Relaxed structures: TaNbCu2Al2

One point defect at a time was put into TaNbCu2Al2: Nb-on-Al antisite (next to 2 Al, 4 Cu, 3 Nb and 3 Ta); Cu vacancy (site 3 of 3); Nb vacancy. The perfect cell has 36 atoms. Its lattice was held, and the atoms relaxed.

TaNbCu2Al2 (Amm2), relaxed in r2SCAN:
{"group": "Amm2", "cell": {"a": 8.041, "b": 5.047, "c": 8.541}, "sites": [["Al", "4c", 0.2369, 0, 0.6582], ["Al", "4e", 0.5, 0.242, 0.2573], ["Cu", "2a", 0, 0, 0.8341], ["Cu", "2b", 0.5, 0, 0.5023], ["Cu", "4d", 0, 0.2392, 0.0742], ["Nb", "4c", 0.1835, 0, 0.3262], ["Ta", "4c", 0.3113, 0, 0.9994]]}

TaNbCu2Al2 (Amm2), relaxed in PBEsol:
{"group": "Amm2", "cell": {"a": 7.998, "b": 5.029, "c": 8.506}, "sites": [["Al", "4c", 0.2366, 0, 0.6577], ["Al", "4e", 0.5, 0.2419, 0.2577], ["Cu", "2a", 0, 0, 0.8341], ["Cu", "2b", 0.5, 0, 0.5025], ["Cu", "4d", 0, 0.2388, 0.074], ["Nb", "4c", 0.1825, 0, 0.326], ["Ta", "4c", 0.3106, 0, 0.9997]]}

A neutral Nb-on-Al antisite (next to 2 Al, 4 Cu, 3 Nb and 3 Ta) in TaNbCu2Al2 (Amm2), 36-atom cell, relaxed in r2SCAN:
36
Lattice="8.0412 0 0 0 0 8.5411 0 -7.5701 -4.2705" pbc="T T T"
Nb 1.503 -5.053 -2.784
Nb 6.551 -5.058 -2.781
Al 4.046 -6.268 -2.208
Al 1.915 -2.526 -1.35
Al 6.142 -2.524 -1.352
Cu 7.967 -6.217 -0.618
Cu 0 -3.826 -0.628
Cu 0.009 -1.213 -0.647
Ta 2.499 -5.041 0.009
Ta 5.525 -5.037 0.008
Cu 4.028 -2.527 -0.02
Ta 2.506 0 0.023
Cu 0.006 -5.037 1.426
Cu 7.966 0 1.375
Nb 1.503 -2.517 1.487
Nb 6.551 -2.512 1.489
Al 4.032 -6.345 2.079
Al 4.03 -3.749 2.08
Al 4.046 -1.302 2.063
Al 1.915 -5.044 2.92
Al 6.142 -5.046 2.919
Nb 1.89 0 2.912
Al 6.137 0 2.914
Cu 0.009 -6.357 3.624
Cu 0 -3.744 3.642
Cu 7.967 -1.354 3.652
Cu 4.028 -5.043 4.251
Ta 2.499 -2.529 4.279
Ta 5.525 -2.533 4.279
Cu 4.074 0 4.268
Cu 0.006 -2.533 5.697
Nb 1.498 0 5.741
Nb 6.566 0 5.746
Al 4.032 -1.225 6.349
Al 4.03 -3.821 6.351
Ta 5.535 0 8.52

A neutral Nb-on-Al antisite (next to 2 Al, 4 Cu, 3 Nb and 3 Ta) in TaNbCu2Al2 (Amm2), 36-atom cell, relaxed in PBEsol:
36
Lattice="7.9979 0 0 0 0 8.5057 0 -7.5442 -4.2528" pbc="T T T"
Nb 1.487 -5.04 -2.768
Nb 6.52 -5.039 -2.769
Al 4.029 -6.244 -2.204
Al 1.9 -2.517 -1.341
Al 6.109 -2.515 -1.343
Cu 7.93 -6.198 -0.616
Cu 7.997 -3.816 -0.626
Cu 0.008 -1.206 -0.642
Ta 2.474 -5.028 0.005
Ta 5.5 -5.021 0.007
Cu 4.005 -2.52 -0.021
Ta 2.48 0 0.029
Cu 0.005 -5.019 1.419
Cu 7.929 0 1.375
Nb 1.487 -2.504 1.485
Nb 6.52 -2.505 1.484
Al 4.029 -1.3 2.048
Al 4.009 -6.324 2.069
Al 4.007 -3.736 2.067
Al 1.9 -5.027 2.912
Al 6.109 -5.029 2.91
Nb 1.895 0 2.902
Al 6.108 0 2.905
Cu 0.008 -6.338 3.61
Cu 7.997 -3.728 3.627
Cu 7.93 -1.346 3.637
Cu 4.005 -5.024 4.231
Ta 2.474 -2.516 4.258
Ta 5.5 -2.523 4.26
Cu 4.059 0 4.25
Cu 0.005 -2.525 5.672
Nb 1.483 0 5.713
Nb 6.535 0 5.725
Al 4.007 -3.808 6.32
Al 4.009 -1.221 6.322
Ta 5.511 0 8.482

A neutral Cu vacancy (site 3 of 3) in TaNbCu2Al2 (Amm2), 36-atom cell, relaxed in r2SCAN:
35
Lattice="8.0412 0 0 0 0 8.5411 0 -7.5701 -4.2705" pbc="T T T"
Nb 1.479 -5.029 -2.803
Nb 6.562 -5.029 -2.803
Al 4.021 -6.27 -2.193
Al 1.833 -7.482 -1.303
Al 6.209 -7.482 -1.303
Al 1.902 -2.536 -1.339
Al 6.139 -2.536 -1.339
Cu 0 -3.935 -0.665
Cu 0 -1.214 -0.64
Cu 4.021 -7.564 -0.017
Ta 2.518 -5.034 0.011
Ta 5.523 -5.034 0.011
Cu 4.021 -2.513 -0.01
Ta 2.495 -0.008 0.003
Ta 5.546 -0.008 0.003
Cu 0 -5.168 1.311
Cu 0 -0.007 1.403
Nb 1.466 -2.511 1.49
Nb 6.575 -2.511 1.49
Al 4.021 -6.349 2.08
Al 4.021 -3.731 2.076
Al 4.021 -1.276 2.103
Al 1.896 -5.039 2.893
Al 6.145 -5.039 2.893
Cu 0 -6.354 3.628
Cu 0 -3.744 3.634
Cu 0 -1.341 3.634
Cu 4.021 -5.047 4.247
Ta 2.491 -2.524 4.276
Ta 5.55 -2.524 4.276
Cu 0 -2.526 5.698
Nb 1.483 -0.01 5.785
Nb 6.559 -0.01 5.785
Al 4.021 -3.826 6.338
Al 4.021 -1.224 6.34

A neutral Cu vacancy (site 3 of 3) in TaNbCu2Al2 (Amm2), 36-atom cell, relaxed in PBEsol:
35
Lattice="7.9979 0 0 0 0 8.5057 0 -7.5442 -4.2528" pbc="T T T"
Nb 1.464 -5.01 -2.794
Nb 6.534 -5.01 -2.794
Al 3.999 -6.248 -2.185
Al 1.802 -7.436 -1.282
Al 6.196 -7.436 -1.282
Al 1.887 -2.532 -1.327
Al 6.111 -2.532 -1.327
Cu 0 -3.943 -0.67
Cu 0 -1.208 -0.637
Cu 3.999 -7.536 -0.018
Ta 2.5 -5.013 0.008
Ta 5.498 -5.013 0.008
Cu 3.999 -2.5 -0.009
Ta 2.476 -0.008 0.002
Ta 5.522 -0.008 0.002
Cu 0 -5.177 1.292
Cu 0 -0.01 1.395
Nb 1.45 -2.502 1.485
Nb 6.548 -2.502 1.485
Al 3.999 -6.327 2.068
Al 3.999 -3.714 2.066
Al 3.999 -1.267 2.096
Al 1.881 -5.021 2.878
Al 6.117 -5.021 2.878
Cu 0 -6.334 3.615
Cu 0 -3.73 3.62
Cu 0 -1.342 3.618
Cu 3.999 -5.031 4.227
Ta 2.472 -2.513 4.254
Ta 5.526 -2.513 4.254
Cu 0 -2.52 5.675
Nb 1.466 -0.015 5.769
Nb 6.532 -0.015 5.769
Al 3.999 -3.813 6.306
Al 3.999 -1.219 6.311

A neutral Nb vacancy in TaNbCu2Al2 (Amm2), 36-atom cell, relaxed in r2SCAN:
35
Lattice="8.0412 0 0 0 0 8.5411 0 -7.5701 -4.2705" pbc="T T T"
Nb 1.498 -5.059 -2.779
Nb 6.562 -5.05 -2.789
Al 4.01 -6.278 -2.208
Al 6.136 -2.538 -1.35
Al 1.905 -2.562 -1.332
Cu 8.032 -6.251 -0.653
Cu 8.028 -3.848 -0.631
Cu 0.003 -1.22 -0.631
Ta 2.485 -5.068 0.016
Ta 5.527 -5.07 0.013
Cu 4.02 -2.539 -0.02
Cu 0.005 -5.026 1.421
Cu 8.034 0 1.411
Nb 1.498 -2.511 1.492
Nb 6.562 -2.52 1.482
Al 4.049 -6.343 2.079
Al 4.02 -3.739 2.083
Al 4.01 -1.292 2.062
Al 1.905 -5.008 2.938
Al 6.136 -5.032 2.92
Al 1.904 0 2.926
Al 6.132 0 2.899
Cu 0.003 -6.35 3.64
Cu 8.028 -3.722 3.64
Cu 8.032 -1.319 3.617
Cu 4.02 -5.031 4.251
Ta 2.485 -2.502 4.286
Ta 5.527 -2.5 4.283
Cu 4.047 0 4.255
Cu 0.005 -2.544 5.692
Nb 6.634 0 5.755
Al 4.049 -1.227 6.349
Al 4.02 -3.831 6.353
Ta 2.464 0 8.512
Ta 5.519 0 8.517

A neutral Nb vacancy in TaNbCu2Al2 (Amm2), 36-atom cell, relaxed in PBEsol:
35
Lattice="7.9979 0 0 0 0 8.5057 0 -7.5442 -4.2528" pbc="T T T"
Nb 1.483 -5.042 -2.765
Nb 6.533 -5.031 -2.776
Al 3.987 -6.257 -2.202
Al 1.893 -2.547 -1.327
Al 6.104 -2.526 -1.343
Cu 7.988 -6.224 -0.65
Cu 7.986 -3.834 -0.628
Cu 0.002 -1.213 -0.624
Ta 5.503 -5.05 0.009
Ta 2.466 -5.044 0.012
Cu 3.997 -2.528 -0.021
Cu 0.004 -5.008 1.414
Cu 7.995 0 1.409
Nb 1.483 -2.502 1.487
Nb 6.533 -2.513 1.477
Al 4.025 -6.323 2.064
Al 3.998 -3.726 2.07
Al 3.987 -1.288 2.051
Al 1.893 -4.997 2.926
Al 6.104 -5.018 2.91
Al 1.893 0 2.935
Al 6.102 0 2.89
Cu 0.002 -6.331 3.628
Cu 7.986 -3.71 3.624
Cu 7.988 -1.32 3.603
Cu 3.997 -5.016 4.231
Cu 4.033 0 4.234
Ta 2.466 -2.5 4.265
Ta 5.503 -2.494 4.262
Cu 0.004 -2.536 5.667
Nb 6.6 0 5.733
Al 3.998 -3.819 6.323
Al 4.025 -1.221 6.317
Ta 2.444 0 8.482
Ta 5.496 0 8.48
